Relaxed structures from a DFT study of the reaction O-H* + SiH3(NSi2H6) → O-SiH2(NSi2H6)* + H2 (first ligand exchange) on amorphous SiO2 with 4.1 OH per nm²

They can include metastable forms and reference structures, such as a clean host or a free molecule. Learned potentials proposed many of the starting structures, and made any amorphous part.

A slab (H19NO60Si32), relaxed in r2SCAN+rVV10 with the first 34 atoms held:
112
Lattice="12.0481 0 0 -0.1842 12.0409 0 0 0 27.5" pbc="T T F"
H 6.495 8.504 6
H 1.397 2.37 6.221
H 5.891 4.253 6.189
H 11.44 11.547 6.236
O 0.269 11.59 6.618
O 0.771 2.226 6.933
O 8.161 3.645 7.092
H 10.634 4.226 7.212
Si 6.606 3.958 7.436
Si 6.571 8.685 7.449
Si 0.771 0.764 7.654
O 7.192 10.182 7.744
H 2.94 4.14 7.884
Si 9.444 3.98 8.027
O 5.941 2.668 8.148
O 7.549 7.546 8.092
O 5.076 8.57 8.086
O 2.237 0.405 8.21
O 6.488 5.182 8.481
O 9.145 0.083 8.704
O 11.695 0.874 8.784
O 9.067 5.368 8.81
O 3.884 10.753 8.875
O 9.703 2.679 8.951
Si 7.654 6.183 8.968
Si 7.948 10.878 9
Si 3.326 0.06 9.346
Si 10.2 1.178 9.301
Si 4.285 9.267 9.312
O 8.806 9.659 9.647
O 2.968 8.441 9.835
O 6.863 11.426 10.101
O 5.329 9.28 10.562
O 2.308 11.819 10.685
Si 3.012 4.296 9.331
O 3.006 5.892 9.459
O 4.472 1.165 9.661
Si 5.363 2.517 9.669
O 4.385 3.751 9.987
O 1.809 3.585 10.155
O 7.313 6.425 10.531
Si 2.848 7.02 10.575
O 6.523 2.625 10.818
O 10.333 1.087 10.903
Si 9.204 9.468 11.212
O 1.409 6.785 11.284
O 11.73 3.263 11.544
O 10.692 9.984 11.49
O 4.139 7.025 11.571
Si 1.299 3.308 11.672
O 8.997 7.958 11.712
Si 7.106 11.481 11.702
O 9.042 3.173 11.777
Si 10.454 2.355 11.915
Si 4.959 8.399 11.91
Si 7.608 2.439 12.01
Si 7.652 7.081 11.962
Si 2.009 0.279 12.143
O 7.934 0.86 12.074
O 8.194 10.368 12.101
O 1.951 1.912 12.221
O 0.33 11.785 12.367
O 6.408 8 12.493
O 1.688 4.57 12.642
O 5.86 11.281 12.713
Si 1.172 6.12 12.754
O 3.963 9.251 12.849
Si 11.437 10.56 12.802
O 7.932 6.027 13.144
O 11.709 6.157 13.344
O 0.251 9.312 13.348
O 2.762 11.615 13.269
O 10.72 1.817 13.405
O 7.15 2.777 13.539
O 1.969 7.167 13.721
O 10.363 11.204 13.862
Si 3.359 10.265 13.958
Si 1.168 8.442 14.373
H 8.005 10.322 14.441
Si 5.954 11.229 14.359
Si 10.341 0.668 14.473
Si 8.26 6.402 14.709
O 9.697 7.166 14.732
Si 7.404 1.811 14.832
O 6.253 0.694 14.913
O 8.794 0.976 14.86
Si 11.198 6.583 14.858
O 2.28 9.49 14.89
O 7.136 10.227 14.851
O 4.57 10.666 14.937
H 7.01 8.234 15.169
O 7.111 7.297 15.388
O 0.138 7.763 15.42
O 8.507 5.049 15.561
H 7.834 4.364 15.696
O 11.296 0.723 15.77
O 11.262 5.317 15.858
H 10.386 4.927 16.002
O 7.284 2.752 16.146
H 11.374 1.545 16.266
H 8.402 11.468 17.437
H 11.221 2.84 17.575
Si 7.293 2.458 17.78
H 6.313 1.385 18.057
N 8.833 1.92 18.316
H 6.935 3.748 18.396
H 9.619 4.407 18.443
Si 9.105 0.211 18.582
Si 10.141 3.029 18.585
H 10.567 0.019 18.728
H 8.241 11.802 19.82
H 10.747 2.824 19.92
